Relaxed point defects in Bi2Se3O10 (C2/c)

Each is one defect in a periodic cell, named by the atoms that it adds and removes. Nearby atoms may have rearranged, and its site needn't be the most stable one. Unless it was free, the lattice is the bulk crystal's, which may come from another functional.

One interstitial Se atom (Bi12O60Se19, charge +4), loosely relaxed in r2SCAN:
91
Lattice="-4.8414 3.7838 -7.4423 3.1583 -7.5676 -7.4482 -7.9997 -11.3514 0.0059" pbc="T T T"
O -6.815 -9.836 -14.109
O -3.586 -8.255 -13.284
O -8.159 -12.256 -12.853
Se -2.441 -4.493 -12.932
O -9.14 -14.893 -12.463
Bi -6.058 -10.728 -12.199
O -5.93 -13.444 -11.997
O -5.983 -6.011 -12.044
O -6.416 -8.582 -11.553
O -2.75 -5.325 -11.551
Se -9.123 -11.996 -11.443
O -3.615 -9.956 -11.075
Se -5.438 -7.258 -11.001
Se -5.398 -14.584 -10.855
O -8.046 -10.682 -10.941
O -0.199 -6.589 -10.899
Se -1.597 -7.553 -10.671
O -4.081 -1.89 -10.439
O -8.601 -13.121 -10.28
Bi -0.572 -4.463 -10.096
Bi -8.882 -8.739 -9.958
O -0.969 -8.837 -9.809
O -5.388 -11.294 -9.749
O -6.302 -6.959 -9.557
Se -3.894 -10.578 -9.532
O -5.311 -4.034 -9.513
O -6.266 -14.196 -9.423
O -10.13 -10.411 -9.17
O -1.971 -6.389 -9.107
Se -4.168 -2.919 -9.148
O -2.78 -11.688 -9.027
O -10.698 -7.612 -8.858
O -2.676 -3.583 -8.802
Bi -7.35 -5.188 -8.631
Bi -7.241 -12.372 -8.471
O -3.94 -9.395 -8.391
Bi 0.67 -8.184 -8.326
O 0.524 -5.429 -8.26
O -7.634 -9.562 -8.225
Se -2.539 -14.69 -7.866
Se -6.626 0.056 -7.87
O -4.37 -17.321 -7.816
O -8.167 -7.073 -7.682
O -4.433 -2.066 -7.714
Se -2.699 -6.882 -7.567
Se -2.742 0.532 -7.64
O 0.101 -10.226 -7.479
O -9.617 -4.781 -7.459
O -0.12 -2.998 -7.545
O -1.635 -0.801 -7.257
Se -6.983 -8.319 -7.235
Se -6.906 -15.623 -7.13
O -1.485 -8.052 -7.087
O -5.43 -13.117 -6.992
O -5.499 -6.011 -6.935
O -5.268 2.259 -6.88
O -10.131 -9.653 -6.555
O -2.113 -5.61 -6.601
Bi -2.196 -2.845 -6.493
Bi -2.378 -10.169 -6.39
Bi -10.412 -6.585 -6.389
O -7.082 -4.107 -6.098
O -6.891 -11.259 -5.982
O 1.097 -7.335 -5.94
O -7.627 -8.58 -5.666
Se -5.56 -12.197 -5.612
O -3.687 -8.586 -5.637
Se -5.758 -5.022 -5.649
O 0.395 -4.667 -5.643
Se -5.629 -1.902 -5.621
O -4.393 -4.088 -5.357
O -4.198 -11.315 -5.321
O -4.248 -1.117 -5.138
Bi -8.748 -10.248 -4.819
Bi -0.838 -6.35 -4.789
O -1.133 -1.919 -4.633
O -5.796 -13.07 -4.227
O -5.983 -5.764 -4.188
Se -4.281 -8.149 -4.089
O -1.706 -4.384 -3.997
O -9.675 -8.328 -3.838
O -3.119 -6.823 -3.815
Se -0.664 -3.071 -3.493
O -7.021 -9.572 -3.118
O -3.684 -9.364 -3.066
Bi -4.021 -4.977 -2.852
O -8.499 -11.527 -2.239
O -1.704 -2.617 -2.133
Se -7.234 -10.547 -1.797
O -4.695 -6.773 -1.754
O -2.535 -5.067 -1.073

One interstitial Se atom (Bi12O60Se19, charge +6), loosely relaxed in r2SCAN:
91
Lattice="-4.8414 3.7838 -7.4423 3.1583 -7.5676 -7.4482 -7.9997 -11.3514 0.0059" pbc="T T T"
O -4.316 -8.569 -13.153
Se -2.407 -4.668 -13.135
O -8.889 -12.696 -12.781
O -0.943 -3.986 -12.706
Bi -5.57 -10.161 -12.386
O -5.976 -13.453 -11.952
O -5.836 -5.743 -12.045
O -2.728 -5.499 -11.717
O -6.429 -8.221 -11.392
O -8.222 -10.336 -11.05
O -0.012 -6.815 -11.087
Se -5.251 -6.94 -10.983
Se -5.461 -14.543 -10.766
O -3.873 -9.82 -10.76
Se -9.521 -11.389 -10.701
O -3.702 -2.087 -10.746
Bi -0.927 -4.876 -10.322
Bi -8.454 -8.241 -10.173
O -8.763 -12.693 -9.989
O -5.338 -3.796 -9.786
O -5.318 -11.691 -9.606
O -5.964 -6.593 -9.463
O -6.438 -14.263 -9.388
Se -3.956 -2.951 -9.357
Se -4.025 -10.682 -9.35
O -1.903 -6.639 -9.211
O -2.65 -11.602 -9.054
O -9.877 -10.328 -9.121
O -2.724 -3.968 -8.951
O -10.571 -7.436 -8.749
Bi 0.705 -8.754 -8.586
Bi -7.047 -4.87 -8.62
Bi -7.213 -12.394 -8.369
O -7.325 -9.254 -8.38
O 0.179 -5.558 -8.285
O -7.405 -1.691 -8.329
Se -2.805 -13.743 -8.099
O -4.168 -9.733 -8.011
O -4.186 -2.004 -8.018
O -4.703 -17.53 -7.789
Se -2.577 -7.007 -7.697
O -7.919 -6.832 -7.654
Se -2.719 0.506 -7.635
O -0.051 -10.577 -7.538
O -0.311 -2.967 -7.525
O -2.797 -15.606 -7.448
O -1.498 -8.326 -7.321
Se 0.659 -4.33 -7.255
O -9.591 -12.06 -7.172
Se -6.843 -8.15 -7.191
Se -6.867 -0.511 -7.237
O -5.289 -5.406 -7.063
O -5.385 1.966 -7.031
Se -4.38 -15.941 -6.819
O -2.046 -13.107 -6.753
O -5.519 -13.259 -6.629
O -10.132 -9.643 -6.555
O -1.999 -5.831 -6.62
Bi -2.328 -10.228 -6.36
Bi -2.564 -2.654 -6.295
Bi -9.901 -7.283 -6.172
O 1.22 -7.391 -6.042
O -7.061 -3.876 -6.003
O -6.804 -11.086 -5.929
O -7.897 -8.49 -5.813
O 0.291 -4.729 -5.687
O -3.598 -8.569 -5.551
Se -5.64 -4.663 -5.614
O -3.71 -0.941 -5.524
Se -5.629 -12.149 -5.389
O -4.417 -3.625 -5.171
O -4.173 -11.385 -5.131
Bi -0.757 -6.632 -4.75
Bi -8.772 -10.367 -4.727
O -1.191 -2.057 -4.557
O -5.756 -5.673 -4.321
O -9.645 -8.319 -3.978
Se -4.175 -8.16 -4.009
Se -4.326 -0.55 -3.98
O -5.993 -12.772 -3.914
O -1.568 -4.622 -3.931
O -2.99 -6.877 -3.662
Se -0.569 -3.228 -3.484
O -7.069 -9.509 -3.024
O -3.541 -9.368 -2.967
O -3.744 -1.756 -2.934
Bi -3.705 -4.905 -2.796
O -8.325 -11.679 -2.293
O -1.417 -2.952 -2.032
Se -7.168 -10.618 -1.809
O -4.784 -6.623 -1.742

One interstitial Se atom (Bi12O60Se19, charge -2), loosely relaxed in r2SCAN:
91
Lattice="-4.8414 3.7838 -7.4423 3.1583 -7.5676 -7.4482 -7.9997 -11.3514 0.0059" pbc="T T T"
Se -2.415 -4.653 -13.197
O -4.943 -8.256 -13.075
O -8.467 -12.344 -12.944
O -1.12 -3.746 -12.697
Bi -5.75 -10.207 -12.226
O -6.079 -13.421 -12.002
O -6.043 -5.689 -11.924
O -2.694 -5.638 -11.901
Se -9.16 -11.94 -11.439
O -3.35 -2.669 -11.362
Se -5.381 -14.596 -10.989
O -8.056 -10.63 -11.027
O -6.594 -8.185 -11.029
Se -5.424 -6.907 -10.865
O -0.018 -6.843 -10.941
O -3.751 -9.656 -10.78
O -8.582 -13.12 -10.345
Bi -0.976 -4.886 -10.056
Bi -8.844 -8.743 -10.022
O -5.221 -3.263 -9.833
O -5.343 -11.382 -9.67
Se -3.679 -2.523 -9.661
O -5.967 -14.172 -9.449
Se -3.994 -10.471 -9.352
O -2.189 -6.542 -9.261
O -5.836 -6.332 -9.312
O -10.069 -10.446 -9.189
O -2.671 -3.737 -8.969
O -2.692 -11.366 -8.858
O -10.723 -7.659 -8.881
Bi -7.262 -12.553 -8.553
Bi 0.673 -8.517 -8.636
O 0.438 -5.594 -8.39
Bi -7.304 -4.949 -8.401
O -7.55 -9.411 -8.266
O -4.251 -9.452 -8.07
O -4.447 -17.37 -7.886
Se -2.755 -14.646 -7.827
O -8.043 -14.479 -7.734
O -8.111 -6.93 -7.714
Se -2.802 -6.802 -7.669
Se -2.654 0.366 -7.681
O -9.752 -4.718 -7.538
O -9.502 -12.245 -7.38
O -0.229 -10.194 -7.421
O -4.109 -2.228 -7.424
Se -6.926 -15.777 -7.295
O -1.677 -8.104 -7.252
Se -6.973 -8.191 -7.213
O -5.235 2.112 -7.15
Se -7.207 -0.202 -7.012
O -5.471 -13.183 -6.896
Se -5.735 -2.583 -6.939
O -2.102 -5.593 -6.736
O -2.204 -13.607 -6.607
O -10.122 -9.752 -6.598
O -5.683 -5.714 -6.626
Bi -10.461 -6.486 -6.361
Bi -2.447 -10.006 -6.331
Bi -2.318 -3.001 -6.278
O 1.064 -7.592 -6.227
O -6.937 -11.259 -5.954
O -7.503 -4.014 -5.869
O 0.391 -4.764 -5.794
O -7.706 -8.542 -5.717
Se -5.645 -12.218 -5.559
O -3.791 -8.486 -5.459
Se -5.713 -4.458 -5.513
O -3.234 -1.03 -5.318
O -4.283 -11.346 -5.232
O -3.958 -4.144 -5.093
Bi -8.892 -10.255 -4.804
Bi -0.625 -6.569 -4.739
O -0.938 -2.178 -4.516
O -5.889 -13.082 -4.168
O -5.986 -5.095 -3.975
Se -4.23 -0.573 -4.036
O -9.659 -8.351 -3.868
Se -4.314 -8.057 -3.887
O -1.421 -4.65 -3.736
O -3.153 -6.777 -3.59
Se -0.491 -3.241 -3.293
O -6.979 -9.57 -3.132
O -3.696 -9.273 -2.866
Bi -3.964 -4.814 -2.78
O -3.889 -1.724 -2.816
O -8.47 -11.549 -2.372
O -1.484 -2.821 -1.957
Se -7.23 -10.578 -1.849
O -5.085 -6.584 -1.769
O -2.881 -5.116 -0.716

One interstitial Se atom (Bi12O60Se19, charge -4), loosely relaxed in r2SCAN:
91
Lattice="-4.8414 3.7838 -7.4423 3.1583 -7.5676 -7.4482 -7.9997 -11.3514 0.0059" pbc="T T T"
O -2.381 -5.229 -14.301
O -4.309 -8.644 -13.119
Se -2.455 -4.094 -13
O -7.585 -12.081 -12.619
O -8.623 -15.518 -12.519
Bi -5.767 -10.238 -12.223
O -6.035 -5.73 -12.005
O -5.597 -13.663 -11.798
O -2.801 -5.054 -11.605
Se -8.793 -11.81 -11.453
O -6.504 -8.208 -11.487
O -0.154 -6.768 -11.19
Se -5.371 -6.954 -11.014
O -3.783 -2.085 -10.812
O -7.891 -10.547 -10.687
Se -5.24 -14.792 -10.642
O -3.981 -9.409 -10.405
Bi -0.853 -4.837 -10.356
O -8.559 -13.07 -10.311
O -5.214 -11.625 -9.793
Bi -8.938 -8.458 -9.815
O -5.314 -3.895 -9.743
O -6.004 -6.649 -9.456
Se -4.018 -2.921 -9.403
O -6.229 -14.335 -9.285
O -2.119 -6.615 -9.284
Se -4.09 -10.55 -9.22
O -10.275 -10.144 -9.184
O -2.643 -11.278 -8.905
O -2.683 -3.763 -8.913
Bi -7.215 -12.473 -8.57
O -10.161 -7.294 -8.508
Bi -7.164 -4.935 -8.501
O -7.497 -9.17 -8.25
Bi 0.667 -8.55 -8.306
O -7.508 -1.747 -8.271
O 0.212 -5.357 -8.191
O -4.33 -1.935 -8.105
Se -2.881 -7.082 -7.858
O -4.528 -9.921 -7.751
Se -2.599 -14.695 -7.641
Se -2.802 0.741 -7.624
O -0.136 -10.648 -7.508
O -1.892 -8.499 -7.518
O -0.257 -2.795 -7.49
O -9.702 -11.982 -7.387
O -9.369 -4.519 -7.42
O -7.708 -6.726 -7.268
Se -6.94 -0.525 -7.18
Se -4.74 -17.189 -7.111
O -5.193 -13.007 -7.105
O -5.173 -5.303 -7.082
Se 0.788 -4.199 -7.14
Se -6.772 -8.189 -7.031
O -2.297 -6.018 -6.652
O -2.051 -13.414 -6.59
O -10.03 -9.514 -6.595
Bi -2.467 -2.502 -6.404
Bi -2.515 -10.262 -6.285
Bi -10.161 -6.835 -6.321
O 0.465 -7.656 -6.154
O -7.027 -11.527 -6.088
O -6.995 -3.891 -5.893
Se -5.61 -12.295 -5.662
O 0.015 -4.633 -5.657
O -7.456 -8.712 -5.583
Se -5.55 -4.642 -5.609
O -3.741 -0.907 -5.565
O -3.672 -8.538 -5.388
O -4.425 -11.25 -5.147
O -4.379 -3.588 -5.116
Bi -0.896 -6.535 -4.963
Bi -8.841 -10.488 -4.626
O -5.787 -13.387 -4.456
O -1.245 -1.972 -4.54
O -5.633 -5.751 -4.388
Se -4.4 -0.552 -4.004
Se -4.312 -8.234 -3.83
O -9.45 -8.547 -3.678
O -1.831 -4.444 -3.683
O -6.799 -10.776 -3.478
O -3.211 -6.95 -3.366
Se -0.68 -3.18 -3.418
O -3.626 -9.45 -2.852
O -3.772 -1.683 -2.946
Bi -3.948 -4.959 -2.579
O -1.059 0.272 -2.381
Se -7.338 -11.06 -1.882
O -1.168 -2.629 -1.888
O -5.36 -6.51 -1.729
O -7.313 -9.309 -1.429

One interstitial Se atom (Bi12O60Se19, charge +1, atomic moments summing to 0.7 μB), loosely relaxed in r2SCAN:
91
Lattice="-4.8414 3.7838 -7.4423 3.1583 -7.5676 -7.4482 -7.9997 -11.3514 0.0059" pbc="T T T"
Se -2.448 -4.611 -13.1
O -8.367 -12.293 -12.971
O -4.625 -8.428 -12.966
O -1.167 -3.678 -12.619
Bi -5.718 -10.164 -12.17
O -5.962 -13.47 -11.99
O -5.86 -5.794 -11.864
O -2.725 -5.589 -11.791
Se -9.044 -11.926 -11.455
O -6.534 -8.273 -11.172
O -7.996 -10.579 -11.052
Se -5.333 -7.014 -10.787
O -3.688 -2.114 -10.726
O -3.885 -9.595 -10.495
O -8.453 -13.152 -10.436
Bi -0.95 -5.034 -10.17
Bi -8.832 -8.665 -10.046
O -5.473 -3.731 -9.79
O -5.341 -11.513 -9.463
O -5.828 -14.253 -9.411
O -10.118 -10.401 -9.368
Se -4.053 -2.988 -9.369
O -2.248 -6.658 -9.297
O -5.975 -6.522 -9.289
Se -4.087 -10.499 -9.127
O -2.833 -4.02 -8.953
O -10.676 -7.667 -8.889
O -2.7 -11.329 -8.718
Bi -7.265 -12.793 -8.586
Bi 0.681 -8.568 -8.476
O 0.304 -5.99 -8.447
Bi -7.207 -4.834 -8.443
O -7.564 -9.212 -8.322
O -0.191 -3.501 -8.152
O -7.666 -1.596 -8.096
O -4.383 -17.336 -7.951
O -4.246 -2.136 -7.949
O -4.346 -9.608 -7.753
Se -2.668 0.394 -7.849
Se -2.722 -14.585 -7.655
Se -2.787 -7.038 -7.74
O -1.597 -1.003 -7.706
O -8.078 -6.733 -7.604
Se 0.977 -4.699 -7.541
O -1.559 -8.274 -7.359
O -0.097 -10.424 -7.304
O -9.579 -4.534 -7.324
Se -7.025 -8.073 -7.179
Se -7.046 -0.447 -7.004
O -5.299 2.128 -7.047
O -10.001 -9.849 -6.754
O -5.408 -5.473 -6.782
O -2.18 -5.796 -6.704
O -6.208 -13.908 -6.612
O -2.211 -13.421 -6.509
Bi -2.308 -2.815 -6.53
Bi -10.36 -6.44 -6.347
O -6.772 -10.868 -6.187
Bi -2.278 -10.11 -6.189
O 1.031 -7.519 -6.052
O 0.282 -4.821 -5.96
Se -5.302 -11.591 -5.852
O -6.904 -3.513 -5.928
O -7.91 -8.413 -5.75
Se -5.614 -4.456 -5.49
O -3.136 -8.218 -5.351
O -3.003 -1.065 -5.405
O -0.404 -1.976 -5.288
O -4.249 -3.558 -5.196
Se -6.904 -14.054 -5.074
O -4.363 -10.609 -4.866
Bi -8.768 -10.268 -4.888
Bi -0.991 -6.515 -4.925
O -5.889 -12.614 -4.421
O -5.895 -5.254 -4.064
Se -4.117 -0.705 -4.141
Se -4.145 -7.982 -3.959
O -1.527 -4.549 -3.872
O -9.649 -8.423 -3.808
O -3.217 0.706 -3.691
Se -8.477 -7.131 -3.53
O -3.197 -6.578 -3.537
O -6.99 -9.694 -3.214
O -3.681 -1.736 -2.869
O -3.589 -9.094 -2.808
Se -0.471 -3.8 -2.727
Bi -4.085 -4.773 -2.468
O -0.468 -0.302 -2.309
Se -7.222 -10.636 -1.872
O -1.594 -3.015 -1.778
O -5.195 -6.519 -1.691

One interstitial Se atom (Bi12O60Se19, charge +3, atomic moments summing to 0.8 μB), loosely relaxed in r2SCAN:
91
Lattice="-4.8414 3.7838 -7.4423 3.1583 -7.5676 -7.4482 -7.9997 -11.3514 0.0059" pbc="T T T"
O -6.772 -9.811 -14.037
O -3.712 -8.202 -13.328
Se -2.44 -4.479 -13.006
O -8.15 -12.234 -12.839
O -9.191 -14.819 -12.545
Bi -6.043 -10.69 -12.104
O -5.935 -13.436 -11.978
O -5.987 -6.006 -12.016
O -2.685 -5.334 -11.614
Se -9.13 -11.993 -11.435
O -6.454 -8.56 -11.417
Se -1.512 -7.722 -10.953
Se -5.408 -7.231 -10.979
O -0.146 -6.681 -11.009
O -8.063 -10.672 -10.917
Se -5.417 -14.598 -10.842
O -3.773 -9.883 -10.832
O -3.841 -2.061 -10.702
O -8.619 -13.123 -10.28
Bi -0.697 -4.632 -10.092
O -0.935 -8.967 -9.995
Bi -8.895 -8.73 -9.952
O -5.424 -11.469 -9.672
O -5.315 -3.933 -9.599
O -6.157 -6.862 -9.488
O -6.264 -14.214 -9.403
Se -4.002 -10.631 -9.372
Se -4.049 -2.924 -9.305
O -10.128 -10.41 -9.155
O -1.922 -6.423 -9.143
O -2.784 -11.66 -8.927
O -2.655 -3.739 -8.86
O -10.719 -7.623 -8.849
Bi -7.301 -5.146 -8.618
Bi -7.254 -12.409 -8.476
Bi 0.621 -8.276 -8.451
O 0.512 -5.464 -8.29
O -7.6 -9.526 -8.243
O -4.169 -9.573 -8.116
O -4.248 -1.941 -7.981
O -4.352 -17.266 -7.848
Se -2.526 -14.658 -7.789
O -8.14 -7.037 -7.706
Se -6.673 -0.011 -7.697
Se -2.678 -6.846 -7.65
O -0.149 -3.028 -7.556
Se -2.747 0.55 -7.622
O 0.046 -10.243 -7.487
O -9.593 -4.751 -7.427
Se -6.925 -15.651 -7.167
Se -6.964 -8.285 -7.242
O -1.534 -8.094 -7.176
O -1.63 -0.768 -7.215
O -5.433 -13.117 -6.961
O -5.514 -5.93 -6.884
O -5.247 2.241 -6.926
O -10.125 -9.619 -6.56
O -2.1 -5.615 -6.611
Bi -2.196 -2.837 -6.536
Bi -2.422 -10.144 -6.372
Bi -10.406 -6.551 -6.369
O -6.88 -11.233 -5.975
O 1.04 -7.418 -6.016
O -7.087 -4.026 -6
O -7.626 -8.554 -5.685
O 0.416 -4.712 -5.671
Se -5.671 -1.898 -5.691
Se -5.57 -12.186 -5.591
O -3.669 -8.538 -5.568
Se -5.757 -4.953 -5.586
O -4.202 -11.318 -5.272
O -4.408 -3.98 -5.337
O -4.242 -0.969 -5.235
Bi -8.752 -10.22 -4.826
Bi -0.83 -6.381 -4.822
O -1.152 -1.982 -4.686
O -5.819 -13.06 -4.207
O -5.956 -5.713 -4.137
Se -4.276 -8.117 -4.027
O -9.671 -8.337 -3.858
O -1.666 -4.457 -3.933
O -3.131 -6.791 -3.742
Se -0.672 -3.082 -3.481
O -6.979 -9.575 -3.144
O -3.664 -9.34 -3.009
Bi -3.983 -4.936 -2.758
O -8.508 -11.479 -2.262
O -1.688 -2.619 -2.165
Se -7.228 -10.525 -1.812
O -4.737 -6.729 -1.712
O -2.572 -5.115 -0.977

One interstitial Se atom (Bi12O60Se19, charge +5, atomic moments summing to 0.9 μB), loosely relaxed in r2SCAN:
91
Lattice="-4.8414 3.7838 -7.4423 3.1583 -7.5676 -7.4482 -7.9997 -11.3514 0.0059" pbc="T T T"
O -4.319 -8.57 -13.157
Se -2.405 -4.666 -13.126
O -8.794 -12.704 -12.767
O -0.946 -3.987 -12.682
Bi -5.561 -10.157 -12.4
O -5.821 -5.752 -12.055
O -5.971 -13.456 -11.968
O -2.743 -5.514 -11.724
O -6.431 -8.224 -11.384
O 0 -6.835 -11.073
O -8.229 -10.333 -11.029
Se -5.248 -6.943 -10.985
Se -5.458 -14.544 -10.778
O -3.873 -9.834 -10.755
Se -9.53 -11.388 -10.691
O -3.701 -2.07 -10.739
Bi -0.96 -4.929 -10.258
Bi -8.455 -8.227 -10.176
O -8.78 -12.696 -9.98
O -5.342 -3.789 -9.792
O -5.321 -11.705 -9.601
O -5.961 -6.583 -9.467
O -6.43 -14.26 -9.404
Se -3.966 -2.939 -9.357
Se -4.032 -10.697 -9.346
O -2.009 -6.659 -9.241
O -9.912 -10.341 -9.116
O -2.657 -11.617 -9.046
O -2.74 -3.96 -8.942
O -10.576 -7.437 -8.756
Bi 0.694 -8.752 -8.598
Bi -7.043 -4.853 -8.628
Bi -7.241 -12.429 -8.351
O -7.339 -9.242 -8.385
O 0.163 -5.57 -8.269
O -7.376 -1.681 -8.338
Se -2.787 -13.761 -8.106
O -4.176 -9.744 -8.01
O -4.193 -1.997 -8.016
O -4.683 -17.513 -7.777
Se -2.637 -7.028 -7.705
O -7.93 -6.817 -7.662
O -0.048 -10.583 -7.554
Se -2.733 0.478 -7.62
O -0.29 -2.978 -7.536
O -2.728 -15.625 -7.449
O -1.515 -8.327 -7.34
Se 0.715 -4.337 -7.262
Se -6.868 -8.139 -7.19
O -1.586 -0.725 -7.182
Se -6.847 -0.502 -7.236
O -5.299 -5.399 -7.069
O -5.373 1.983 -7.031
Se -4.309 -15.922 -6.789
O -2.054 -13.116 -6.75
O -5.516 -13.246 -6.627
O -2.036 -5.845 -6.634
O -10.148 -9.664 -6.545
Bi -2.306 -10.219 -6.373
Bi -2.543 -2.685 -6.288
Bi -9.931 -7.286 -6.156
O 1.229 -7.382 -6.037
O -7.074 -3.876 -6.015
O -6.813 -11.079 -5.917
O -7.919 -8.489 -5.821
O 0.304 -4.721 -5.687
Se -5.655 -4.669 -5.614
O -3.577 -8.565 -5.547
O -3.666 -0.951 -5.519
Se -5.634 -12.14 -5.388
O -4.439 -3.629 -5.165
O -4.179 -11.375 -5.128
Bi -0.755 -6.577 -4.808
Bi -8.809 -10.378 -4.709
O -1.156 -2.046 -4.57
O -5.797 -5.693 -4.34
O -9.647 -8.322 -3.979
Se -4.169 -8.147 -4.014
Se -4.323 -0.566 -3.987
O -5.994 -12.768 -3.914
O -1.578 -4.597 -3.939
O -2.992 -6.861 -3.667
Se -0.548 -3.221 -3.493
O -7.066 -9.487 -3.014
O -3.537 -9.357 -2.968
O -3.738 -1.771 -2.937
Bi -3.677 -4.885 -2.778
O -8.333 -11.651 -2.294
O -1.376 -2.929 -2.032
Se -7.17 -10.598 -1.803
O -4.765 -6.615 -1.754

One interstitial Se atom (Bi12O60Se19, charge -1, atomic moments summing to 0.7 μB), loosely relaxed in r2SCAN:
91
Lattice="-4.8414 3.7838 -7.4423 3.1583 -7.5676 -7.4482 -7.9997 -11.3514 0.0059" pbc="T T T"
Se -2.436 -4.643 -13.164
O -4.882 -8.292 -13.08
O -8.455 -12.345 -12.944
O -1.148 -3.723 -12.676
Bi -5.772 -10.209 -12.227
O -6.036 -13.383 -12.017
O -6.072 -5.73 -11.948
O -2.71 -5.616 -11.857
Se -9.153 -11.948 -11.44
O -3.425 -2.66 -11.335
O -6.579 -8.239 -11.077
Se -5.373 -14.57 -10.989
O -8.048 -10.639 -11.029
Se -5.424 -6.941 -10.909
O -0.017 -6.8 -10.911
O -3.74 -9.665 -10.803
O -8.578 -13.128 -10.346
Bi -8.85 -8.754 -10.031
Bi -0.991 -4.875 -10.035
O -5.352 -11.375 -9.7
O -5.285 -3.307 -9.744
Se -3.745 -2.558 -9.653
O -5.979 -14.163 -9.45
Se -3.995 -10.477 -9.379
O -5.872 -6.388 -9.356
O -10.041 -10.466 -9.185
O -2.175 -6.537 -9.223
O -2.707 -11.397 -8.886
O -10.721 -7.665 -8.89
O -2.728 -3.737 -8.932
Bi -7.25 -12.535 -8.564
Bi 0.707 -8.518 -8.614
Bi -7.351 -4.99 -8.531
O 0.445 -5.579 -8.378
O -7.533 -9.405 -8.275
O -4.24 -9.462 -8.091
O -4.431 -17.364 -7.881
Se -2.753 -14.665 -7.811
O -8.046 -14.464 -7.709
O -8.11 -6.921 -7.75
Se -2.632 0.383 -7.668
Se -2.806 -6.813 -7.647
O -9.717 -4.716 -7.51
O -9.486 -12.247 -7.356
O -0.236 -10.214 -7.43
Se -6.934 -15.768 -7.277
O -4.077 -2.048 -7.311
Se -6.953 -8.178 -7.239
O -1.685 -8.109 -7.217
Se -7.236 -0.232 -7.064
O -5.263 2.104 -7.111
O -5.483 -13.179 -6.9
Se -5.654 -2.535 -6.946
O -5.638 -5.689 -6.698
O -2.105 -5.617 -6.681
O -2.214 -13.595 -6.615
O -10.089 -9.73 -6.608
Bi -2.479 -10.033 -6.354
Bi -10.456 -6.491 -6.339
O 1.044 -7.582 -6.207
Bi -2.202 -2.935 -6.229
O -6.928 -11.245 -5.938
O -7.387 -3.905 -5.89
O 0.35 -4.762 -5.785
O -7.682 -8.51 -5.736
Se -5.646 -12.223 -5.555
O -3.841 -8.521 -5.484
Se -5.68 -4.491 -5.542
O -3.116 -0.993 -5.254
O -4.273 -11.366 -5.228
O -3.996 -4.092 -5.088
Bi -8.859 -10.214 -4.799
Bi -0.697 -6.552 -4.806
O -0.864 -2.199 -4.495
O -5.883 -13.095 -4.167
O -5.994 -5.163 -4.029
Se -4.184 -0.553 -4.017
O -9.663 -8.304 -3.902
Se -4.362 -8.076 -3.923
O -1.454 -4.657 -3.748
O -3.196 -6.809 -3.624
Se -0.476 -3.292 -3.269
O -6.985 -9.565 -3.13
O -3.74 -9.309 -2.897
Bi -4.018 -4.847 -2.756
O -3.866 -1.699 -2.793
O -8.473 -11.543 -2.363
O -1.462 -2.836 -1.946
Se -7.227 -10.576 -1.845
O -5.116 -6.621 -1.784
O -2.973 -5.158 -0.721

One interstitial Se atom (Bi12O60Se19, charge -3, atomic moments summing to 0.8 μB), loosely relaxed in r2SCAN:
91
Lattice="-4.8414 3.7838 -7.4423 3.1583 -7.5676 -7.4482 -7.9997 -11.3514 0.0059" pbc="T T T"
Se -2.417 -4.674 -13.17
O -4.973 -8.213 -13.068
O -8.483 -12.37 -12.897
O -1.119 -3.79 -12.63
Bi -5.774 -10.201 -12.397
O -5.944 -13.362 -12.049
O -2.719 -5.657 -11.879
O -6.013 -5.617 -11.907
Se -9.187 -11.919 -11.415
O -3.324 -2.581 -11.406
O -8.087 -10.614 -11.012
O -6.655 -8.079 -10.999
O 0.017 -6.879 -10.986
O -3.668 -9.836 -10.876
Se -5.453 -6.845 -10.794
O -8.596 -13.109 -10.327
Bi -0.961 -4.893 -10.063
Bi -8.791 -8.693 -10.006
O -5.214 -3.044 -9.885
Se -3.61 -2.467 -9.681
O -5.364 -11.355 -9.599
O -5.926 -14.111 -9.476
Se -3.949 -10.525 -9.392
O -2.129 -6.586 -9.27
O -5.829 -6.228 -9.269
O -10.024 -10.442 -9.131
O -2.721 -3.818 -9.095
O -2.708 -11.507 -8.893
O -10.717 -7.637 -8.833
Bi -7.278 -12.545 -8.552
Bi 0.696 -8.517 -8.621
O 0.482 -5.63 -8.414
Bi -7.413 -4.825 -8.272
O -7.524 -9.367 -8.249
O -4.091 -9.411 -8.174
Se -2.799 -14.686 -7.891
O -0.066 -3.172 -7.871
O -4.52 -17.467 -7.778
O -8.155 -6.923 -7.67
Se -2.764 -6.808 -7.678
O -9.937 -4.83 -7.58
Se -2.638 0.363 -7.646
O -4.068 -2.305 -7.5
Se -6.912 -15.767 -7.351
O -0.165 -10.155 -7.377
O -9.495 -12.248 -7.314
Se -6.966 -8.128 -7.199
O -1.627 -8.08 -7.22
O -5.205 2.098 -7.117
Se -5.766 -2.62 -7.037
Se -7.173 -0.214 -6.983
O -5.597 -13.244 -6.84
O -2.079 -5.562 -6.792
O -2.426 -13.656 -6.601
O -5.861 -5.681 -6.583
O -10.112 -9.766 -6.539
O -7.802 -3.647 -6.361
Bi -2.372 -9.988 -6.296
Bi -10.474 -6.531 -6.294
Bi -2.368 -3.014 -6.25
O 1.081 -7.6 -6.216
O -6.904 -11.188 -5.926
O 0.416 -4.717 -5.842
O -7.649 -8.523 -5.685
Se -5.663 -12.216 -5.537
O -3.785 -8.503 -5.498
O -4.248 -11.411 -5.295
Se -5.698 -4.537 -5.339
O -3.418 -1.153 -5.319
O -3.953 -4.263 -5.112
Bi -8.848 -10.214 -4.766
Bi -0.601 -6.528 -4.732
O -0.973 -2.06 -4.506
O -5.924 -13.016 -4.114
Se -4.264 -0.595 -3.976
O -9.657 -8.271 -3.915
Se -4.288 -8.111 -3.898
O -5.819 -5.55 -3.932
O -1.465 -4.546 -3.868
Se -8.485 -6.993 -3.552
O -3.075 -6.864 -3.57
Se -0.503 -3.185 -3.344
O -7.015 -9.478 -2.99
O -3.729 -9.363 -2.92
Bi -3.935 -4.924 -2.76
O -3.88 -1.739 -2.762
O -8.436 -11.553 -2.374
O -1.427 -2.812 -1.951
Se -7.241 -10.573 -1.774
O -4.867 -6.706 -1.672
O -2.932 -5.058 -0.695
